Relaxed structures: C2/m NbSb2(20-1) on Pnma TiSi(110)

4 cells of NbSb2(20-1) on 3 of TiSi(110), with [010] along [1-10]; the film is strained by +2.4% and +1.7% in the plane and −1.0% along its normal. The learned potential PET-MAD placed the film on the substrate, for up to three pairs of terminations. DFT then relaxed up to 6 Å on each side of the interface, with the rest of the substrate held and the rest of the film rigid, and the same atoms of each slab alone.

The interface (24 Nb, 48 Sb, 48 Si and 48 Ti atoms), relaxed in r2SCAN+rVV10:
168
Lattice="0 7.4433 0 -14.9643 0 0 0 0 40.32" pbc="T T F"
Ti -13.018 5.649 7.033
Ti -8.03 5.649 7.033
Ti -3.042 5.649 7.033
Si -10.524 4.837 7.104
Si -5.536 4.837 7.104
Si -0.548 4.837 7.104
Si -13.182 0.673 7.329
Si -8.194 0.673 7.329
Si -3.206 0.673 7.329
Ti -10.599 7.326 7.983
Ti -5.611 7.326 7.983
Ti -0.623 7.326 7.983
Ti -14.327 2.788 8.41
Ti -9.339 2.788 8.41
Ti -4.351 2.788 8.41
Si -11.782 2.088 8.58
Si -6.794 2.088 8.58
Si -1.806 2.088 8.58
Si -14.282 5.229 9.093
Si -9.294 5.229 9.093
Si -4.306 5.229 9.093
Ti -11.848 4.489 9.467
Ti -6.86 4.489 9.467
Ti -1.872 4.489 9.467
Ti -13.114 7.371 9.911
Ti -8.126 7.371 9.911
Ti -3.138 7.371 9.911
Si -10.722 6.614 10.374
Si -5.734 6.614 10.374
Si -0.746 6.614 10.374
Si -13.161 2.362 10.608
Si -8.173 2.362 10.608
Si -3.185 2.362 10.608
Ti -10.61 1.622 11.012
Ti -5.622 1.622 11.012
Ti -0.634 1.622 11.012
Ti -14.329 4.475 11.519
Ti -9.341 4.475 11.519
Ti -4.353 4.475 11.519
Si -11.75 3.738 11.915
Si -6.762 3.738 11.915
Si -1.774 3.738 11.915
Si -14.242 6.939 12.185
Si -9.254 6.939 12.185
Si -4.266 6.939 12.185
Ti -11.831 6.191 12.603
Ti -6.843 6.191 12.603
Ti -1.855 6.191 12.603
Ti -13.11 1.627 13.073
Ti -8.121 1.627 13.073
Ti -3.133 1.627 13.073
Si -10.68 0.885 13.488
Si -5.715 0.873 13.487
Si -0.714 0.875 13.467
Si -13.183 4.094 13.786
Si -8.204 4.11 13.781
Si -3.217 4.105 13.754
Ti -0.634 3.348 14.154
Ti -10.619 3.355 14.21
Ti -5.627 3.355 14.17
Ti -14.332 6.216 14.664
Ti -9.341 6.239 14.691
Ti -4.358 6.22 14.67
Si -11.779 5.486 15.098
Si -6.782 5.486 15.112
Si -1.793 5.471 15.068
Si -14.236 1.217 15.328
Si -4.276 1.232 15.322
Si -9.257 1.253 15.38
Ti -11.84 0.513 15.743
Ti -1.877 0.495 15.719
Ti -6.833 0.505 15.819
Ti -3.102 3.348 16.142
Ti -13.1 3.348 16.241
Ti -8.113 3.395 16.226
Si -0.691 2.603 16.549
Si -5.674 2.656 16.596
Si -10.649 2.649 16.69
Si -3.205 5.745 17.033
Si -13.19 5.756 17.078
Si -8.192 5.827 17.059
Ti -0.645 5.004 17.284
Ti -10.63 5.109 17.336
Ti -5.622 5.089 17.396
Ti -4.356 0.56 17.745
Ti -14.33 0.542 17.8
Ti -9.34 0.592 17.898
Si -1.723 7.114 18.19
Si -11.719 7.206 18.198
Si -4.267 3.144 18.426
Si -6.832 7.202 18.431
Si -14.422 3.004 18.549
Ti -1.874 2.126 18.629
Ti -6.981 2.234 18.643
Si -9.11 3.562 18.618
Ti -11.838 2.191 18.8
Sb -5.462 5.638 20.293
Sb -9.668 5.737 20.323
Sb -13.055 0.169 20.479
Sb -9.634 1.872 20.516
Sb -12.895 4.024 20.492
Sb -5.303 1.99 20.648
Sb -2.214 4.016 20.565
Sb -2.203 0.2 20.71
Nb -7.535 0.106 21.165
Nb -0.11 2.1 21.241
Nb -7.559 3.833 21.25
Nb -0.097 5.769 21.353
Nb -12.05 2.018 22.405
Nb -12.012 5.797 22.443
Nb -4.548 0.074 22.465
Nb -4.546 3.939 22.511
Sb -9.868 0.116 22.979
Sb -2.422 2.091 23.033
Sb -9.889 3.898 22.955
Sb -2.413 5.728 23.087
Sb -6.677 5.733 23.342
Sb -14.148 0.184 23.407
Sb -6.689 2.003 23.379
Sb -14.129 3.895 23.397
Sb -4.768 0.167 25.386
Sb -12.25 2.027 25.386
Sb -4.768 3.888 25.386
Sb -12.25 5.749 25.386
Sb -8.991 0.154 25.711
Sb -1.508 2.015 25.711
Sb -8.991 3.876 25.711
Sb -1.508 5.737 25.711
Nb -14.36 0.165 26.336
Nb -6.878 2.026 26.336
Nb -14.36 3.886 26.336
Nb -6.878 5.747 26.336
Nb -11.353 0.167 27.46
Nb -3.871 2.028 27.46
Nb -11.353 3.888 27.46
Nb -3.871 5.749 27.46
Sb -1.76 0.168 28.086
Sb -9.242 2.029 28.086
Sb -1.76 3.89 28.086
Sb -9.242 5.751 28.086
Sb -5.979 0.164 28.411
Sb -13.461 2.025 28.411
Sb -5.979 3.885 28.411
Sb -13.461 5.746 28.411
Sb -11.548 0.168 30.375
Sb -4.066 2.029 30.375
Sb -11.548 3.889 30.375
Sb -4.066 5.75 30.375
Sb -0.798 0.165 30.766
Sb -8.281 2.026 30.766
Sb -0.798 3.886 30.766
Sb -8.281 5.747 30.766
Nb -6.178 0.165 31.314
Nb -13.661 2.026 31.314
Nb -6.178 3.887 31.314
Nb -13.661 5.748 31.314
Nb -3.173 0.168 32.367
Nb -10.655 2.029 32.367
Nb -3.173 3.89 32.367
Nb -10.655 5.75 32.367
Sb -8.56 0.169 33.173
Sb -1.078 2.029 33.173
Sb -8.56 3.89 33.173
Sb -1.078 5.751 33.173
Sb -12.665 0.165 33.393
Sb -5.182 2.026 33.393
Sb -12.665 3.887 33.393
Sb -5.182 5.747 33.393

The strained slab of C2/m NbSb2(20-1) alone (24 Nb and 48 Sb atoms), relaxed in r2SCAN+rVV10:
72
Lattice="0 7.4433 0 -14.9643 0 0 0 0 26.88" pbc="T T F"
Sb -13.04 0.169 6.934
Sb -5.557 2.03 6.934
Sb -13.04 3.89 6.934
Sb -5.557 5.751 6.934
Sb -2.158 0.169 7.1
Sb -9.64 2.03 7.1
Sb -2.158 3.891 7.1
Sb -9.64 5.752 7.1
Nb -7.538 0.169 7.932
Nb -0.056 2.03 7.932
Nb -7.538 3.89 7.932
Nb -0.056 5.751 7.932
Nb -4.619 0.169 8.979
Nb -12.102 2.03 8.979
Nb -4.619 3.89 8.979
Nb -12.101 5.751 8.979
Sb -9.955 0.169 9.483
Sb -2.473 2.03 9.483
Sb -9.955 3.89 9.483
Sb -2.473 5.751 9.483
Sb -14.153 0.169 9.954
Sb -6.671 2.03 9.954
Sb -14.153 3.89 9.954
Sb -6.671 5.751 9.954
Sb -4.786 0.17 11.929
Sb -12.269 2.031 11.929
Sb -4.786 3.892 11.929
Sb -12.269 5.753 11.929
Sb -9.009 0.158 12.254
Sb -1.527 2.019 12.254
Sb -9.009 3.88 12.254
Sb -1.527 5.74 12.254
Nb -14.378 0.168 12.879
Nb -6.896 2.029 12.879
Nb -14.378 3.89 12.879
Nb -6.896 5.751 12.879
Nb -11.371 0.17 14.002
Nb -3.889 2.031 14.002
Nb -11.371 3.892 14.002
Nb -3.889 5.753 14.002
Sb -1.778 0.172 14.628
Sb -9.261 2.033 14.628
Sb -1.778 3.894 14.628
Sb -9.261 5.755 14.628
Sb -5.998 0.167 14.954
Sb -13.48 2.028 14.954
Sb -5.998 3.889 14.954
Sb -13.48 5.75 14.954
Sb -11.566 0.171 16.918
Sb -4.084 2.032 16.918
Sb -11.566 3.893 16.918
Sb -4.084 5.754 16.918
Sb -0.817 0.168 17.308
Sb -8.299 2.029 17.308
Sb -0.817 3.89 17.308
Sb -8.299 5.751 17.308
Nb -6.197 0.169 17.857
Nb -13.679 2.03 17.857
Nb -6.197 3.891 17.857
Nb -13.679 5.751 17.857
Nb -3.191 0.172 18.91
Nb -10.673 2.033 18.91
Nb -3.191 3.893 18.91
Nb -10.673 5.754 18.91
Sb -8.578 0.172 19.716
Sb -1.096 2.033 19.716
Sb -8.578 3.894 19.716
Sb -1.096 5.755 19.716
Sb -12.683 0.169 19.935
Sb -5.201 2.03 19.935
Sb -12.683 3.89 19.935
Sb -5.201 5.751 19.935

The interface (24 Nb, 48 Sb, 48 Si and 48 Ti atoms), relaxed in r2SCAN+rVV10:
168
Lattice="0 7.4433 0 -14.9643 0 0 0 0 40.32" pbc="T T F"
Si -13.129 0.611 6.726
Si -8.141 0.611 6.726
Si -3.152 0.611 6.726
Ti -10.615 0.014 7.343
Ti -5.627 0.014 7.343
Ti -0.639 0.014 7.343
Ti -14.362 2.746 7.844
Ti -9.374 2.746 7.844
Ti -4.386 2.746 7.844
Si -11.831 2.145 7.927
Si -6.843 2.145 7.927
Si -1.855 2.145 7.927
Si -14.331 5.261 8.197
Si -9.343 5.261 8.197
Si -4.355 5.261 8.197
Ti -11.873 4.509 8.855
Ti -6.884 4.509 8.855
Ti -1.896 4.509 8.855
Ti -13.111 7.362 9.254
Ti -8.123 7.362 9.254
Ti -3.135 7.362 9.254
Si -10.696 6.593 9.674
Si -5.708 6.593 9.674
Si -0.72 6.593 9.674
Si -13.149 2.371 9.978
Si -8.161 2.371 9.978
Si -3.172 2.371 9.978
Ti -10.604 1.622 10.352
Ti -5.616 1.622 10.352
Ti -0.628 1.622 10.352
Ti -14.319 4.509 10.793
Ti -9.331 4.509 10.793
Ti -4.343 4.509 10.793
Si -11.732 3.751 11.26
Si -6.744 3.751 11.26
Si -1.756 3.751 11.26
Si -14.239 6.955 11.526
Si -9.251 6.955 11.526
Si -4.263 6.955 11.526
Ti -11.835 6.202 11.947
Ti -6.847 6.202 11.947
Ti -1.859 6.202 11.947
Ti -13.11 1.627 12.398
Ti -8.121 1.627 12.398
Ti -3.133 1.627 12.398
Si -10.698 0.879 12.816
Si -5.71 0.879 12.816
Si -0.722 0.879 12.816
Si -13.192 4.101 13.094
Si -8.204 4.101 13.094
Si -3.216 4.101 13.094
Ti -10.616 3.353 13.512
Ti -5.627 3.353 13.512
Ti -0.639 3.353 13.512
Ti -14.344 6.226 13.979
Ti -9.346 6.234 13.966
Ti -4.353 6.239 13.999
Si -11.771 5.489 14.377
Si -6.758 5.483 14.405
Si -1.792 5.474 14.414
Si -14.241 1.253 14.653
Si -9.259 1.253 14.702
Si -4.283 1.258 14.719
Ti -11.841 0.496 15.113
Ti -6.844 0.522 15.069
Ti -1.856 0.49 15.113
Ti -13.108 3.394 15.557
Ti -8.125 3.426 15.569
Ti -3.148 3.397 15.579
Si -0.701 2.641 15.933
Si -10.677 2.644 15.964
Si -5.725 2.647 16.052
Si -8.211 5.935 16.221
Si -13.183 5.868 16.251
Si -3.202 5.894 16.292
Ti -10.601 5.157 16.575
Ti -5.647 5.147 16.716
Ti -0.636 5.103 16.676
Ti -14.38 0.492 17.066
Ti -9.405 0.561 17.242
Ti -4.387 0.524 17.272
Si -6.92 7.4 17.558
Si -11.859 7.177 17.72
Si -1.839 7.197 17.767
Si -14.296 2.843 17.892
Si -9.283 3.023 17.89
Si -4.354 2.991 17.95
Ti -1.908 2.275 18.073
Ti -11.813 2.248 18.164
Ti -6.863 2.351 18.427
Ti -13.143 4.97 18.615
Ti -8.148 5.256 18.613
Ti -3.219 5.058 18.692
Si -10.727 4.561 18.943
Si -0.602 4.438 19.127
Si -5.729 6.055 19.161
Sb -9.084 0.658 20.397
Sb -5.073 0.769 20.591
Sb -1.726 2.535 20.793
Sb -12.65 2.561 20.794
Sb -1.81 6.326 20.803
Sb -5.005 4.263 20.921
Sb -12.49 6.325 20.911
Sb -9.204 4.397 20.981
Nb -7.134 2.482 21.618
Nb -7.121 6.251 21.575
Nb -14.688 0.692 21.701
Nb -14.669 4.474 21.652
Nb -10.168 2.489 22.73
Nb -2.702 0.677 22.807
Nb -2.679 4.39 22.809
Nb -10.155 6.341 22.779
Sb -12.308 0.734 23.348
Sb -12.261 4.425 23.311
Sb -4.811 6.263 23.28
Sb -4.81 2.483 23.366
Sb -8.055 0.686 23.669
Sb -0.572 2.555 23.745
Sb -8.049 4.409 23.755
Sb -0.595 6.271 23.752
Sb -2.469 0.691 25.712
Sb -9.951 2.551 25.712
Sb -2.469 4.412 25.712
Sb -9.951 6.273 25.712
Sb -13.211 0.678 26.037
Sb -5.729 2.539 26.037
Sb -13.211 4.4 26.037
Sb -5.729 6.261 26.037
Nb -7.842 0.689 26.661
Nb -0.36 2.549 26.661
Nb -7.842 4.41 26.661
Nb -0.36 6.271 26.661
Nb -10.849 0.691 27.785
Nb -3.367 2.551 27.785
Nb -10.849 4.412 27.785
Nb -3.367 6.273 27.785
Sb -5.477 0.692 28.411
Sb -12.959 2.553 28.411
Sb -5.477 4.414 28.411
Sb -12.959 6.275 28.411
Sb -1.258 0.688 28.736
Sb -8.74 2.549 28.736
Sb -1.258 4.409 28.736
Sb -8.74 6.27 28.736
Sb -10.654 0.692 30.701
Sb -3.172 2.552 30.701
Sb -10.654 4.413 30.701
Sb -3.172 6.274 30.701
Sb -6.439 0.689 31.091
Sb -13.921 2.55 31.091
Sb -6.439 4.41 31.091
Sb -13.921 6.271 31.091
Nb -1.059 0.689 31.639
Nb -8.541 2.55 31.639
Nb -1.059 4.411 31.639
Nb -8.541 6.272 31.639
Nb -4.065 0.692 32.693
Nb -11.547 2.553 32.693
Nb -4.065 4.413 32.693
Nb -11.547 6.274 32.693
Sb -13.642 0.692 33.499
Sb -6.16 2.553 33.499
Sb -13.642 4.414 33.499
Sb -6.16 6.275 33.499
Sb -9.537 0.689 33.718
Sb -2.055 2.55 33.718
Sb -9.537 4.41 33.718
Sb -2.055 6.271 33.718
